Relaxed structures from a DFT study of the coincidence interface of Ru(0001) with O-terminated α-quartz SiO2(0001)

They can include metastable forms and reference structures, such as a clean host or a free molecule. Learned potentials proposed many of the starting structures, and made any amorphous part.

A slab (O48Ru91Si20, net moment 0.7 μB), relaxed in r2SCAN with the first 25 atoms held:
159
Lattice="9.4652 2.342 0 -6.7608 7.0261 0 0 0 36.5207" pbc="T T F"
Si 2.09 1.326 16.59
Si 6.592 3.058 16.609
Si 3.557 6.033 16.587
Si -1.089 5.077 16.684
O 6.552 4.449 17.423
O 3.452 4.636 17.374
O 1.813 2.608 17.525
O -4.709 7.048 17.586
O 6.249 1.89 17.723
O -1.665 6.231 17.708
O 3.222 7.204 17.686
O -0.812 3.856 17.753
Ru -3.401 7.061 19.283
Ru -0.599 7.055 19.341
Ru 7.449 2.318 19.434
Ru -0.624 2.4 19.409
Ru 2.076 2.408 19.421
Ru 4.856 2.367 19.378
Ru -1.95 4.682 19.372
Ru 0.694 4.678 19.4
Ru 3.458 4.68 19.354
Ru 6.185 4.686 19.35
Ru 2.101 7.044 19.374
Ru -5.979 7.071 19.368
Ru 4.692 7.06 19.369
Ru -2.389 3.723 5.375
Ru 1.572 2.936 5.6
Ru -2.759 5.985 5.615
Ru 0.736 0.705 6.353
Ru 3.074 1.138 6.511
Ru 0.17 5.093 6.593
Ru 5.111 5.513 6.609
Ru 2.609 6.01 6.606
Ru -4.808 5.565 6.743
Ru -0.666 2.958 6.771
Ru 3.469 3.698 6.92
Ru 1.523 7.971 7.038
Ru -0.929 6.966 7.065
O 9.206 2.438 7.978
O 4.422 1.122 8.073
O 1.479 5.175 8.07
O 5.872 5.495 8.332
O -0.921 2.503 8.622
O -4.543 5.597 8.614
O 0.395 7.416 8.691
O 3.398 3.389 8.802
Si -0.333 1.147 9.257
Si 4.281 2.153 9.361
Si -3.738 4.399 9.374
Si 1.092 6.103 9.396
O 1.138 1.385 9.846
O 5.709 2.702 9.856
O -2.352 5.036 9.907
O 2.437 6.519 10.15
O 8.255 2.807 10.411
O 0.174 5.221 10.372
O 3.588 1.409 10.624
O 4.966 6.162 10.677
Si 6.79 2.6 11.043
Si -1.255 4.932 11.084
Si 2.066 1.261 11.155
Si 3.487 6.029 11.284
O 3.158 4.525 11.749
O -0.049 8.166 11.717
O -1.333 3.473 11.769
O -4.907 6.867 11.877
O 1.701 2.422 12.224
O 6.564 3.729 12.177
O -1.458 6.03 12.255
O 3.363 6.979 12.572
Si -2.157 2.634 12.89
Si 2.361 3.725 12.909
Si -0.786 7.352 12.902
Si -5.539 6.044 13.118
O 4.803 1.19 13.58
O -3.296 3.528 13.6
O 1.225 4.646 13.596
O 2.635 9.121 13.743
O -1.118 2.137 14.019
O 0.328 7.025 14.025
O 3.372 3.312 14.082
O -4.364 5.824 14.215
Si 4.322 2.201 14.741
Si 1.142 5.818 14.717
Si -0.424 0.913 14.805
Si -3.56 4.553 14.823
O 2.592 6.221 15.285
O 0.977 1.372 15.432
O 5.568 2.992 15.374
O -2.126 4.929 15.466
O 3.545 1.372 15.881
O 8.064 2.748 15.988
O 0.342 5.374 16.043
O 5.041 6.26 16.008
Ru -0.611 0.803 21.412
Ru 2.094 0.802 21.404
Ru -1.986 3.144 21.417
Ru 0.732 3.145 21.438
Ru 3.448 3.148 21.422
Ru 6.139 3.171 21.43
Ru -3.331 5.507 21.38
Ru -0.628 5.506 21.4
Ru 2.084 5.488 21.395
Ru 4.793 5.493 21.395
Ru -1.968 7.826 21.393
Ru 0.731 7.831 21.445
Ru 3.419 7.841 21.422
Ru 2.091 2.371 23.55
Ru 4.784 2.371 23.547
Ru -1.986 4.719 23.535
Ru 0.738 4.72 23.544
Ru -3.321 7.058 23.542
Ru -0.624 7.059 23.546
Ru 2.084 7.05 23.549
Ru 4.79 7.054 23.543
Ru -0.624 2.372 23.564
Ru 7.497 2.381 23.564
Ru 3.437 4.716 23.556
Ru 6.129 4.725 23.551
Ru -6.028 7.064 23.555
Ru -0.618 0.813 25.706
Ru 2.086 0.811 25.712
Ru -1.973 3.157 25.707
Ru 0.731 3.158 25.711
Ru 3.435 3.155 25.708
Ru 6.138 3.156 25.713
Ru -3.326 5.501 25.703
Ru -0.624 5.496 25.7
Ru 2.083 5.497 25.708
Ru 4.787 5.5 25.708
Ru -1.972 7.838 25.708
Ru 0.73 7.839 25.706
Ru 3.436 7.837 25.711
Ru -0.622 2.375 27.839
Ru 2.082 2.374 27.838
Ru 4.788 2.374 27.837
Ru 7.492 2.374 27.84
Ru -1.974 4.717 27.836
Ru 0.729 4.717 27.835
Ru 3.435 4.717 27.84
Ru 6.139 4.717 27.835
Ru -6.03 7.059 27.839
Ru -3.325 7.059 27.837
Ru -0.621 7.058 27.836
Ru 2.083 7.06 27.836
Ru 4.788 7.06 27.836
Ru -0.622 0.814 29.879
Ru 2.083 0.813 29.881
Ru -1.972 3.156 29.878
Ru 0.729 3.156 29.879
Ru 3.436 3.156 29.88
Ru 6.139 3.155 29.879
Ru -3.324 5.499 29.88
Ru -0.624 5.498 29.879
Ru 2.083 5.496 29.879
Ru 4.786 5.496 29.879
Ru -1.974 7.838 29.879
Ru 0.73 7.839 29.88
Ru 3.437 7.839 29.88

A slab (O48Ru91Si20), relaxed in r2SCAN with the first 25 atoms held:
159
Lattice="9.4652 2.342 0 -6.7608 7.0261 0 0 0 37.0014" pbc="T T F"
Si 2.09 1.326 14.912
Si 6.592 3.058 14.931
Si 3.557 6.033 14.909
Si -1.089 5.077 15.006
O 6.552 4.449 15.745
O 3.452 4.636 15.696
O 1.813 2.608 15.847
O -4.709 7.048 15.908
O 6.249 1.89 16.045
O -1.665 6.231 16.03
O 3.222 7.204 16.008
O -0.812 3.856 16.075
Ru -3.401 7.061 17.604
Ru -0.624 2.4 17.731
Ru 2.076 2.408 17.743
Ru 4.856 2.367 17.7
Ru -1.95 4.682 17.694
Ru 0.694 4.678 17.722
Ru 3.458 4.68 17.676
Ru 6.185 4.686 17.672
Ru 2.101 7.044 17.696
Ru -5.979 7.071 17.69
Ru -0.599 7.055 17.663
Ru 4.692 7.06 17.691
Ru 7.449 2.318 17.756
O -1.022 1.624 6.196
O 3.574 2.66 6.302
O -4.178 4.896 6.273
O 0.573 6.066 6.26
O -0.005 7.237 7.205
O -1.488 2.717 7.286
O 3.106 3.799 7.342
O -4.783 6.013 7.269
Si -0.608 1.428 7.747
Si 4.049 2.573 7.847
Si 0.899 6.048 7.844
Si -3.845 4.819 7.853
O 0.891 1.582 8.259
O 5.561 2.832 8.277
O -2.417 5.201 8.449
O 2.345 6.385 8.429
O 8.153 2.682 8.699
O 4.934 6.065 8.823
O 3.424 1.506 8.881
O 0.187 5.011 8.856
Si 6.698 2.539 9.377
Si 1.923 1.34 9.469
Si -1.274 4.87 9.531
Si 3.468 5.971 9.504
O -0.179 8.072 9.979
O -1.436 3.369 10.102
O 3.21 4.48 10.077
O -4.975 6.908 10.144
O 1.652 2.445 10.621
O 6.557 3.592 10.601
O -1.415 5.909 10.77
O 3.396 6.968 10.771
Si -2.199 2.538 11.264
Si 2.361 3.746 11.252
Si -0.809 7.321 11.266
Si -5.544 6.022 11.377
O 4.778 1.182 11.914
O 1.245 4.711 11.907
O 6.138 5.782 11.974
O 2.642 9.064 12.073
O -1.112 2.094 12.368
O 3.36 3.326 12.436
O -4.345 5.784 12.45
O 0.349 7.097 12.375
Si 1.144 5.862 13.044
Si -0.417 0.86 13.135
Si 4.315 2.206 13.07
Si -3.562 4.538 13.136
O 2.599 6.242 13.609
O 5.571 2.992 13.695
O 0.983 1.335 13.753
O -2.13 4.925 13.787
O 3.55 1.376 14.219
O 8.067 2.718 14.325
O 5.039 6.295 14.348
O 0.337 5.391 14.359
Ru -0.611 0.803 19.738
Ru 2.095 0.801 19.731
Ru -1.985 3.145 19.744
Ru 3.448 3.147 19.748
Ru -3.33 5.506 19.708
Ru -0.628 5.507 19.728
Ru 2.084 5.487 19.721
Ru 4.794 5.494 19.721
Ru -1.968 7.826 19.722
Ru 3.419 7.839 19.75
Ru 0.733 3.144 19.764
Ru 6.139 3.17 19.758
Ru 0.731 7.831 19.772
Ru -0.624 2.371 21.888
Ru 2.091 2.371 21.876
Ru 4.784 2.371 21.874
Ru 7.498 2.382 21.888
Ru -1.985 4.718 21.863
Ru 0.738 4.719 21.871
Ru 3.438 4.716 21.878
Ru 6.129 4.726 21.878
Ru 2.083 7.049 21.876
Ru -6.029 7.063 21.881
Ru -3.32 7.058 21.868
Ru -0.623 7.058 21.874
Ru 4.791 7.055 21.869
Ru -0.619 0.814 24.022
Ru 2.086 0.811 24.026
Ru -1.972 3.157 24.022
Ru 0.73 3.157 24.024
Ru 3.437 3.157 24.021
Ru 6.139 3.155 24.026
Ru -3.327 5.501 24.018
Ru -0.623 5.497 24.015
Ru 2.084 5.497 24.022
Ru 4.786 5.501 24.022
Ru -1.973 7.838 24.022
Ru 0.731 7.84 24.022
Ru 3.437 7.838 24.025
Ru -0.621 2.376 26.158
Ru 2.083 2.376 26.155
Ru 4.788 2.374 26.155
Ru 7.492 2.374 26.158
Ru -1.973 4.717 26.153
Ru 0.73 4.717 26.152
Ru 3.436 4.717 26.158
Ru 6.14 4.717 26.152
Ru -6.028 7.059 26.157
Ru -3.325 7.058 26.155
Ru -0.621 7.058 26.152
Ru 2.084 7.059 26.153
Ru 4.786 7.06 26.154
Ru -0.621 0.813 28.292
Ru 2.084 0.814 28.293
Ru -1.974 3.156 28.293
Ru 0.732 3.155 28.294
Ru 3.435 3.155 28.293
Ru 6.139 3.156 28.294
Ru -3.325 5.497 28.294
Ru -0.621 5.497 28.293
Ru 2.083 5.497 28.292
Ru 4.788 5.497 28.292
Ru -1.972 7.839 28.294
Ru 0.731 7.839 28.293
Ru 3.436 7.839 28.294
Ru -0.622 2.375 30.338
Ru 2.083 2.375 30.339
Ru 4.788 2.375 30.338
Ru 7.492 2.374 30.338
Ru -1.972 4.717 30.338
Ru 0.732 4.714 30.338
Ru 3.436 4.718 30.34
Ru 6.14 4.715 30.338
Ru -6.03 7.059 30.338
Ru -3.325 7.058 30.337
Ru -0.622 7.059 30.337
Ru 2.086 7.059 30.337
Ru 4.786 7.058 30.339

A periodic cell (O48Ru91Si20), relaxed in r2SCAN with the first 25 atoms held:
159
Lattice="9.4652 2.342 0 -6.7608 7.0261 0 0.3336 -0.0335 25.4261" pbc="T T T"
Ru -3.734 7.095 0.798
Ru -0.957 2.433 0.925
Ru 1.743 2.441 0.937
Ru 4.523 2.4 0.893
Ru 7.115 2.352 0.949
Ru -2.284 4.715 0.887
Ru 0.361 4.712 0.915
Ru 3.125 4.713 0.87
Ru 5.851 4.72 0.866
Ru -6.313 7.105 0.884
Ru -0.933 7.088 0.856
Ru 1.768 7.077 0.89
Ru 4.358 7.093 0.885
Si 2.09 1.326 23.532
Si 3.557 6.033 23.529
Si 6.592 3.058 23.551
Si -1.089 5.077 23.626
O 3.452 4.636 24.315
O 6.552 4.449 24.364
O 1.813 2.608 24.466
O -4.709 7.048 24.528
O -1.665 6.231 24.65
O 3.222 7.204 24.628
O 6.249 1.89 24.665
O -0.812 3.856 24.695
Ru 1.762 0.834 2.926
Ru -2.319 3.179 2.938
Ru 3.115 3.18 2.941
Ru 8.52 3.177 2.932
Ru -3.664 5.54 2.901
Ru -0.962 5.542 2.923
Ru 1.751 5.519 2.916
Ru 4.459 5.527 2.916
Ru -2.303 7.859 2.914
Ru 3.086 7.872 2.946
Ru 0.399 3.177 2.96
Ru 5.804 3.203 2.953
Ru 0.397 7.863 2.965
Ru -0.958 2.404 5.084
Ru 1.759 2.404 5.07
Ru 4.45 2.404 5.071
Ru 7.164 2.414 5.083
Ru 3.103 4.748 5.076
Ru -2.32 4.751 5.058
Ru 0.402 4.754 5.064
Ru 5.794 4.757 5.069
Ru -6.362 7.097 5.074
Ru -3.654 7.091 5.069
Ru -0.957 7.092 5.072
Ru 1.748 7.083 5.071
Ru 4.458 7.088 5.064
Ru 1.756 0.845 7.217
Ru -2.312 3.191 7.205
Ru 0.399 3.19 7.211
Ru 3.106 3.191 7.209
Ru 5.802 3.189 7.222
Ru 8.512 3.186 7.206
Ru -3.663 5.536 7.207
Ru -0.957 5.533 7.209
Ru 1.75 5.529 7.212
Ru 4.453 5.535 7.212
Ru -2.309 7.873 7.206
Ru 0.394 7.871 7.208
Ru 3.103 7.871 7.221
Ru 0.409 0.072 9.347
Ru -0.959 2.408 9.338
Ru 1.75 2.403 9.343
Ru 7.153 2.41 9.347
Ru -2.301 4.75 9.341
Ru 5.799 4.74 9.348
Ru 0.388 4.752 9.342
Ru 1.743 7.097 9.345
Ru 4.458 2.4 9.365
Ru 3.11 4.75 9.358
Ru -3.651 7.097 9.359
Ru -0.969 7.101 9.352
Ru 4.458 7.086 9.353
Ru 1.79 0.833 11.509
Ru -2.314 3.174 11.461
Ru 0.381 3.173 11.455
Ru 3.118 3.201 11.493
Ru 5.799 3.168 11.527
Ru 8.51 3.196 11.46
Ru -3.653 5.548 11.493
Ru 1.764 5.528 11.463
Ru 4.442 5.516 11.502
Ru -0.967 5.56 11.494
Ru -2.316 7.864 11.536
Ru 0.371 7.866 11.489
Ru 3.102 7.859 11.45
Ru 0.425 4.718 13.442
Ru 0.357 0.028 13.456
Ru -0.939 2.41 13.51
Ru 1.724 2.427 13.491
Ru 7.258 2.425 13.533
Ru -2.313 4.656 13.5
Ru 5.819 4.802 13.541
Ru 1.7 7.094 13.48
Ru 4.446 7.144 13.492
Ru 4.435 2.524 13.588
Ru 3.021 4.728 13.579
Ru -0.855 7.052 13.65
Ru -3.724 6.984 13.695
O -2.239 7.968 15.017
O 8.866 2.169 15.228
O -3.039 3.649 15.202
O 1.529 4.519 15.209
O -4.555 5.758 15.349
O 0.47 6.909 15.287
O 3.907 3.319 15.426
O -0.793 2.402 15.473
Si 1.054 5.712 16.232
Si -0.328 1.071 16.252
Si 4.486 2.085 16.282
Si -3.723 4.68 16.259
O 1.22 1.285 16.693
O 5.961 2.477 16.781
O -2.568 5.426 17.108
O 2.278 6.355 17.052
O 0.013 5.088 17.283
O 4.85 6.16 17.286
O 3.638 1.537 17.53
O 8.376 3.014 17.625
Si 2.106 1.337 18.038
Si 6.901 2.58 18.093
Si -1.364 5.004 18.107
Si 3.464 6.046 18.095
O -1.565 3.513 18.683
O 3.28 4.569 18.711
O 0.102 8.156 18.783
O -4.794 6.995 18.865
O 1.684 2.553 19.02
O 6.438 3.703 19.161
O -1.346 6.03 19.349
O 3.435 7.083 19.32
Si -2.248 2.612 19.841
Si 2.382 3.783 19.804
Si -0.711 7.384 19.944
Si -5.492 6.091 20.008
O 4.841 1.24 20.524
O 1.251 4.73 20.475
O 6.1 5.81 20.62
O 2.668 9.119 20.662
O -1.118 2.121 20.889
O 3.308 3.282 21.012
O -4.359 5.809 21.134
O 0.344 7.086 21.124
Si -0.423 0.915 21.714
Si 4.306 2.222 21.684
Si 1.157 5.815 21.68
Si -3.57 4.558 21.791
O 2.624 6.199 22.21
O 5.526 3.031 22.345
O 0.962 1.378 22.38
O -2.12 4.938 22.4
O 3.538 1.363 22.811
O 8.043 2.753 22.882
O 0.363 5.307 22.987
O 5.052 6.311 23.011

A slab (O48Ru91Si20), relaxed in r2SCAN with the first 25 atoms held:
159
Lattice="9.4652 2.342 0 -6.7608 7.0261 0 0 0 37.1044" pbc="T T F"
Si 2.09 1.326 15.015
Si 6.592 3.058 15.034
Si 3.557 6.033 15.012
Si -1.089 5.077 15.109
O 6.552 4.449 15.848
O 3.452 4.636 15.799
O 1.813 2.608 15.95
O -4.709 7.048 16.011
O 6.249 1.89 16.148
O -1.665 6.231 16.133
O 3.222 7.204 16.111
O -0.812 3.856 16.178
Ru -3.401 7.061 17.707
Ru -0.624 2.4 17.834
Ru 2.076 2.408 17.846
Ru 4.856 2.367 17.803
Ru -1.95 4.682 17.797
Ru 0.694 4.678 17.825
Ru 3.458 4.68 17.779
Ru 6.185 4.686 17.775
Ru 2.101 7.044 17.799
Ru -5.979 7.071 17.793
Ru -0.599 7.055 17.766
Ru 4.692 7.06 17.794
Ru 7.449 2.318 17.859
O -1.035 1.637 6.306
O 3.572 2.668 6.406
O -4.169 4.886 6.375
O 0.569 6.055 6.364
O -0.013 7.229 7.304
O -1.5 2.722 7.406
O 3.101 3.803 7.449
O -4.782 6.006 7.363
Si -0.616 1.431 7.855
Si 0.895 6.044 7.948
Si 4.045 2.576 7.951
Si -3.844 4.817 7.956
O 0.884 1.582 8.363
O 5.556 2.833 8.384
O 2.341 6.383 8.532
O -2.42 5.203 8.56
O 8.148 2.68 8.803
O 4.931 6.065 8.927
O 3.418 1.505 8.982
O 0.185 5.009 8.963
Si 6.694 2.537 9.483
Si 1.919 1.338 9.571
Si -1.276 4.869 9.639
Si 3.465 5.97 9.607
O -0.182 8.069 10.082
O -1.437 3.366 10.208
O 3.209 4.479 10.181
O -4.978 6.907 10.247
O 1.649 2.444 10.724
O 6.556 3.588 10.708
O -1.414 5.906 10.879
O 3.391 6.968 10.874
Si -2.201 2.536 11.369
Si 2.36 3.744 11.355
Si -0.81 7.319 11.371
Si -5.547 6.021 11.48
O 1.245 4.711 12.01
O -1.983 8.207 12.018
O 6.136 5.781 12.078
O 2.64 9.065 12.175
O -1.114 2.094 12.474
O 3.357 3.323 12.54
O 0.35 7.098 12.48
O -4.347 5.782 12.552
Si 1.144 5.862 13.146
Si -0.417 0.859 13.239
Si 4.315 2.205 13.174
Si -3.563 4.538 13.239
O 2.6 6.241 13.711
O 5.571 2.991 13.798
O 0.983 1.333 13.855
O -2.13 4.924 13.89
O 3.551 1.374 14.323
O 8.067 2.717 14.429
O 0.337 5.39 14.461
O 5.039 6.294 14.451
Ru -0.611 0.803 19.841
Ru 2.095 0.801 19.834
Ru -1.985 3.145 19.847
Ru -3.33 5.506 19.811
Ru -0.629 5.507 19.831
Ru 2.084 5.487 19.824
Ru 4.793 5.494 19.824
Ru -1.968 7.826 19.825
Ru 0.733 3.144 19.867
Ru 3.448 3.147 19.851
Ru 6.139 3.17 19.861
Ru 0.731 7.831 19.875
Ru 3.419 7.839 19.853
Ru -0.624 2.371 21.991
Ru 2.091 2.371 21.979
Ru 4.784 2.371 21.977
Ru 7.498 2.382 21.991
Ru -1.985 4.718 21.966
Ru 0.738 4.719 21.974
Ru 3.438 4.716 21.981
Ru 6.128 4.726 21.981
Ru 2.083 7.049 21.979
Ru -6.029 7.063 21.984
Ru -3.32 7.058 21.971
Ru -0.623 7.058 21.977
Ru 4.79 7.055 21.972
Ru -0.619 0.814 24.125
Ru 2.086 0.811 24.129
Ru -1.972 3.157 24.125
Ru 0.73 3.157 24.127
Ru 3.437 3.157 24.124
Ru 6.139 3.155 24.129
Ru -3.327 5.501 24.121
Ru -0.623 5.497 24.118
Ru 2.084 5.497 24.125
Ru 4.786 5.501 24.125
Ru -1.973 7.838 24.125
Ru 0.73 7.84 24.125
Ru 3.437 7.838 24.128
Ru -0.621 2.376 26.261
Ru 2.083 2.376 26.258
Ru 4.788 2.374 26.258
Ru 7.492 2.374 26.261
Ru -1.973 4.717 26.256
Ru 0.73 4.717 26.255
Ru 3.436 4.717 26.261
Ru 6.14 4.717 26.255
Ru -6.028 7.059 26.26
Ru -3.325 7.058 26.258
Ru -0.621 7.058 26.255
Ru 2.084 7.059 26.256
Ru 4.786 7.06 26.257
Ru -0.621 0.813 28.395
Ru 2.084 0.814 28.396
Ru -1.974 3.156 28.396
Ru 0.732 3.155 28.397
Ru 3.435 3.155 28.396
Ru 6.139 3.156 28.397
Ru -3.325 5.497 28.397
Ru -0.621 5.497 28.396
Ru 2.083 5.497 28.395
Ru 4.788 5.497 28.395
Ru -1.972 7.839 28.397
Ru 0.731 7.839 28.396
Ru 3.436 7.839 28.397
Ru -0.622 2.375 30.441
Ru 2.083 2.375 30.442
Ru 4.788 2.375 30.441
Ru 7.492 2.374 30.441
Ru -1.972 4.717 30.441
Ru 0.731 4.714 30.441
Ru 3.435 4.718 30.442
Ru 6.14 4.715 30.441
Ru -6.03 7.059 30.441
Ru -3.325 7.058 30.44
Ru -0.622 7.059 30.44
Ru 2.086 7.059 30.44
Ru 4.786 7.058 30.442

A periodic cell (O96Ru91Si44), relaxed in r2SCAN with the first 25 atoms held:
231
Lattice="9.4652 2.342 0.0021 -6.7608 7.0261 -0.0011 0.3412 -0.0319 36.2923" pbc="T T T"
Ru -3.734 7.095 0.798
Ru -0.957 2.433 0.924
Ru 1.743 2.441 0.936
Ru 4.523 2.4 0.893
Ru 7.115 2.352 0.949
Ru -2.283 4.716 0.887
Ru 0.361 4.712 0.915
Ru 3.125 4.713 0.869
Ru 5.851 4.72 0.865
Ru -6.312 7.105 0.882
Ru -0.932 7.088 0.856
Ru 1.768 7.077 0.889
Ru 4.358 7.094 0.884
Si 2.104 1.329 34.403
Si 6.606 3.061 34.422
Si 3.571 6.036 34.4
Si -1.075 5.08 34.497
O 6.567 4.452 35.234
O 3.467 4.639 35.184
O 1.828 2.611 35.335
O -4.694 7.051 35.396
O 6.264 1.893 35.534
O -1.65 6.235 35.518
O 3.237 7.207 35.496
O -0.797 3.859 35.563
Ru 1.762 0.834 2.926
Ru -2.318 3.18 2.939
Ru 3.116 3.181 2.941
Ru 8.521 3.178 2.933
Ru -3.663 5.541 2.901
Ru -0.962 5.543 2.923
Ru 1.752 5.52 2.916
Ru 4.46 5.528 2.916
Ru -2.302 7.86 2.914
Ru 3.086 7.873 2.946
Ru 0.4 3.177 2.96
Ru 5.804 3.203 2.953
Ru 0.397 7.864 2.966
Ru -0.957 2.405 5.085
Ru 1.76 2.406 5.07
Ru 4.451 2.406 5.072
Ru 7.165 2.415 5.083
Ru 3.104 4.749 5.076
Ru -2.319 4.752 5.058
Ru 0.403 4.755 5.064
Ru 5.795 4.758 5.07
Ru -6.361 7.098 5.073
Ru -3.653 7.092 5.069
Ru -0.956 7.093 5.073
Ru 1.749 7.084 5.072
Ru 4.459 7.089 5.065
Ru 1.757 0.846 7.215
Ru -2.31 3.192 7.204
Ru 0.4 3.191 7.209
Ru 3.107 3.192 7.208
Ru 5.804 3.19 7.22
Ru 8.514 3.187 7.205
Ru -3.661 5.537 7.206
Ru -0.955 5.534 7.207
Ru 1.751 5.531 7.21
Ru 4.454 5.537 7.21
Ru -2.307 7.874 7.204
Ru 0.395 7.872 7.207
Ru 3.105 7.873 7.219
Ru 0.41 0.075 9.347
Ru -0.958 2.409 9.338
Ru 1.751 2.404 9.342
Ru 7.156 2.412 9.346
Ru 5.801 4.741 9.348
Ru -2.301 4.75 9.339
Ru 0.388 4.753 9.34
Ru -0.967 7.103 9.349
Ru 1.745 7.1 9.343
Ru 4.459 2.401 9.363
Ru 3.112 4.751 9.355
Ru -3.65 7.1 9.36
Ru 4.459 7.089 9.351
Ru 1.79 0.836 11.513
Ru -2.312 3.174 11.464
Ru 0.381 3.174 11.455
Ru 3.12 3.2 11.492
Ru 5.8 3.169 11.528
Ru 8.512 3.198 11.464
Ru 1.765 5.531 11.457
Ru 4.446 5.521 11.497
Ru -3.651 5.551 11.493
Ru -0.967 5.559 11.49
Ru -2.315 7.868 11.534
Ru 0.373 7.869 11.486
Ru 3.104 7.864 11.451
Ru 0.424 4.721 13.434
Ru -0.939 2.41 13.52
Ru 1.723 2.433 13.494
Ru 7.257 2.425 13.534
Ru -2.314 4.656 13.501
Ru 5.813 4.802 13.539
Ru -6.403 7.057 13.462
Ru 1.701 7.093 13.477
Ru 4.448 7.146 13.491
Ru 4.438 2.537 13.594
Ru 3.021 4.733 13.557
Ru -0.852 7.049 13.639
Ru -3.723 6.989 13.692
O -2.22 7.969 14.999
O -3.074 3.649 15.201
O 1.561 4.455 15.192
O 8.902 2.168 15.252
O -4.543 5.791 15.347
O 0.487 6.852 15.273
O -0.818 2.39 15.49
O 4.04 3.342 15.458
Si 1.097 5.659 16.208
Si -0.316 1.075 16.277
Si 4.554 2.063 16.285
Si -3.701 4.72 16.254
O 1.225 1.342 16.726
O 6.036 2.354 16.827
O -2.482 5.452 17.021
O 2.339 6.319 16.981
O 0.082 5.053 17.296
O 4.897 6.275 17.361
O 3.677 1.517 17.509
O 8.41 2.992 17.658
Si 2.157 1.336 18.042
Si -1.328 5.007 18.065
Si 3.476 6.092 18.092
Si 6.944 2.553 18.151
O -1.578 3.525 18.648
O 3.349 4.61 18.715
O -4.738 6.962 18.822
O 0.162 8.181 18.945
O 1.814 2.532 19.08
O 6.436 3.724 19.15
O -1.345 6.042 19.296
O 3.302 7.159 19.288
Si -2.304 2.672 19.815
Si 2.487 3.803 19.82
Si -5.56 6.152 19.954
Si -0.743 7.354 19.997
O 4.777 1.197 20.541
O 9.442 2.329 20.542
O 1.322 4.728 20.452
O 6.016 5.897 20.525
O -1.224 2.253 20.947
O 3.454 3.376 21.038
O -4.559 5.81 21.176
O 0.202 6.96 21.241
Si -0.391 1.077 21.672
Si 4.353 2.225 21.71
Si -3.687 4.581 21.748
Si 1.072 5.697 21.728
O 0.96 1.663 22.332
O -2.285 5.132 22.323
O 2.47 6.224 22.329
O 5.665 2.874 22.382
O 8.221 2.716 22.848
O 3.516 1.463 22.861
O 0.268 4.923 22.898
O 5.001 6.171 22.95
Si 2.039 1.373 23.504
Si 6.767 2.582 23.528
Si -1.223 4.854 23.513
Si 3.51 6.008 23.545
O -1.437 3.38 24.126
O -4.897 6.928 24.144
O -0.165 8.132 24.15
O 3.335 4.54 24.184
O 1.841 2.459 24.684
O 6.583 3.641 24.732
O -1.444 5.932 24.695
O 3.236 7.095 24.708
Si -2.209 2.633 25.331
Si 2.504 3.772 25.341
Si -5.632 6.114 25.331
Si -0.878 7.299 25.337
O 9.377 2.3 25.934
O 4.665 1.104 25.993
O 1.352 4.716 25.956
O 6.11 5.919 25.951
O -1.16 2.277 26.506
O 3.503 3.381 26.545
O -4.593 5.788 26.53
O 0.191 6.981 26.506
Si -0.34 1.031 27.114
Si 1.024 5.759 27.148
Si 4.367 2.176 27.17
Si -3.719 4.583 27.157
O 1.063 1.549 27.704
O 5.745 2.789 27.74
O -2.395 5.195 27.847
O 2.369 6.343 27.823
O 8.304 2.681 28.316
O 0.174 5.006 28.298
O 4.925 6.108 28.284
O 3.567 1.472 28.39
Si 6.819 2.535 28.918
Si 2.059 1.338 28.958
Si -1.28 4.89 28.982
Si 3.467 6.006 28.964
O -0.114 8.073 29.504
O -1.466 3.402 29.572
O 3.216 4.529 29.559
O -4.9 6.925 29.649
O 1.73 2.458 30.075
O 6.593 3.599 30.112
O -1.425 5.939 30.206
O 3.36 7.029 30.202
Si 2.401 3.766 30.73
Si -2.178 2.564 30.756
Si -0.794 7.32 30.758
Si -5.532 6.046 30.852
O 4.793 1.183 31.402
O 1.261 4.698 31.397
O 6.145 5.785 31.475
O 2.655 9.1 31.541
O -1.075 2.138 31.853
O 3.397 3.346 31.915
O -4.359 5.772 31.944
O 0.341 7.069 31.883
Si 1.158 5.844 32.538
Si -0.401 0.886 32.615
Si 4.333 2.212 32.556
Si -3.554 4.543 32.632
O 2.616 6.236 33.094
O 1.001 1.341 33.242
O 5.588 2.992 33.186
O -2.118 4.939 33.274
O 3.561 1.385 33.703
O 8.079 2.738 33.8
O 0.36 5.373 33.858
O 5.057 6.301 33.851
